Relaxed crystal structures

BaIn3 (Pm-3m), relaxed in PBE:
{"group": "Pm-3m", "cell": {"a": 5.03}, "sites": [["Ba", "1a", 0, 0, 0], ["In", "3c", 0, 0.5, 0.5]]}

BaIn4Pb4 (I4/mmm), relaxed in r2SCAN:
{"group": "I4/mmm", "cell": {"a": 10.125, "c": 5.513}, "sites": [["Ba", "2a", 0, 0, 0], ["Pb", "8h", 0.3102, 0.3102, 0], ["In", "8i", 0.3543, 0, 0]]}

BaCd3In2 (P6/mmm), relaxed in PBE:
{"group": "P6/mmm", "cell": {"a": 6.385, "c": 4.909}, "sites": [["Ba", "1a", 0, 0, 0], ["In", "2c", "1/3", "2/3", 0], ["Cd", "3g", 0.5, 0, 0.5]]}

BaAcIn6 (Fm-3m), relaxed in PBE:
{"group": "Fm-3m", "cell": {"a": 9.951}, "sites": [["Ba", "4a", 0, 0, 0], ["Ac", "4b", 0.5, 0.5, 0.5], ["In", "24d", 0, 0.25, 0.25]]}

BaIn8 (P4/mmm), relaxed in r2SCAN:
{"group": "P4/mmm", "cell": {"a": 4.891, "c": 10.879}, "sites": [["Ba", "1a", 0, 0, 0], ["In", "2h", 0.5, 0.5, 0.1333], ["In", "4i", 0, 0.5, 0.2985], ["In", "1b", 0, 0, 0.5], ["In", "1d", 0.5, 0.5, 0.5]]}

BaIn (Pm-3m), relaxed in PBE:
{"group": "Pm-3m", "cell": {"a": 4.277}, "sites": [["Ba", "1a", 0, 0, 0], ["In", "1b", 0.5, 0.5, 0.5]]}

Ba3CdIn2 (P-3m1), relaxed in PBE:
{"group": "P-3m1", "cell": {"a": 6.025, "c": 7.428}, "sites": [["Ba", "1b", 0, 0, 0.5], ["Ba", "2d", "1/3", "2/3", 0.8375], ["Cd", "1a", 0, 0, 0], ["In", "2d", "1/3", "2/3", 0.3435]]}

Ba3CdIn2 (P-3m1), relaxed in r2SCAN:
{"group": "P-3m1", "cell": {"a": 6.007, "c": 7.397}, "sites": [["Ba", "1b", 0, 0, 0.5], ["Ba", "2d", "1/3", "2/3", 0.8372], ["Cd", "1a", 0, 0, 0], ["In", "2d", "1/3", "2/3", 0.3419]]}
